Relaxed crystal structures

CuInHfS3 (Cmcm), relaxed in r2SCAN:
{"group": "Cmcm", "cell": {"a": 3.677, "b": 14.041, "c": 9.727}, "sites": [["In", "4c", 0, 0.2628, 0.25], ["Cu", "4c", 0, 0.5411, 0.25], ["Hf", "4a", 0, 0, 0], ["S", "4c", 0, 0.9393, 0.25], ["S", "8f", 0, 0.3771, 0.5484]]}

PbCuScS3 (Cmcm), relaxed in r2SCAN:
{"group": "Cmcm", "cell": {"a": 3.801, "b": 12.925, "c": 9.747}, "sites": [["Pb", "4c", 0, 0.25, 0.25], ["Cu", "4c", 0, 0.5321, 0.25], ["Sc", "4a", 0, 0, 0], ["S", "4c", 0, 0.9276, 0.25], ["S", "8f", 0, 0.3675, 0.5572]]}

TlCuHfS3 (P21/m), relaxed in r2SCAN:
{"group": "P2_1/m", "cell": {"a": 8.543, "b": 3.721, "c": 9.931, "beta": 121.61}, "sites": [["Tl", "2e", 0.4632, 0.25, 0.7413], ["Cu", "2e", 0.021, 0.75, 0.6016], ["Hf", "2e", 0.0234, 0.25, 0.8383], ["S", "2e", 0.2429, 0.75, 0.8664], ["S", "2e", 0.8296, 0.25, 0.5458], ["S", "2e", 0.1773, 0.25, 0.1471]]}

TlCuTiS3 (Cmcm), relaxed in r2SCAN:
{"group": "Cmcm", "cell": {"a": 3.573, "b": 14.201, "c": 9.481}, "sites": [["Tl", "4c", 0, 0.2565, 0.25], ["Cu", "4c", 0, 0.5398, 0.25], ["Ti", "4a", 0, 0, 0], ["S", "4c", 0, 0.9409, 0.25], ["S", "8f", 0, 0.3832, 0.544]]}

TlCuHfS3 (Pnma), relaxed in r2SCAN:
{"group": "Pnma", "cell": {"a": 14.476, "b": 3.723, "c": 9.924}, "sites": [["Tl", "4c", 0.2316, 0.25, 0.5254], ["Cu", "4c", 0.0121, 0.75, 0.5927], ["Hf", "4c", 0.0136, 0.25, 0.8283], ["S", "4c", 0.124, 0.75, 0.7575], ["S", "4c", 0.9158, 0.25, 0.6235], ["S", "4c", 0.0881, 0.25, 0.0684]]}

TlCuHfS3 (Pnma), relaxed in r2SCAN:
{"group": "Pnma", "cell": {"a": 12.078, "b": 3.707, "c": 11.524}, "sites": [["Tl", "4c", 0.3258, 0.25, 0.5463], ["Cu", "4c", 0.348, 0.25, 0.2652], ["Hf", "4c", -0.0227, 0.25, 0.6562], ["S", "4c", 0.1596, 0.25, 0.2995], ["S", "4c", 0.399, 0.25, 0.0689], ["S", "4c", 0.0688, 0.25, 0.8436]]}
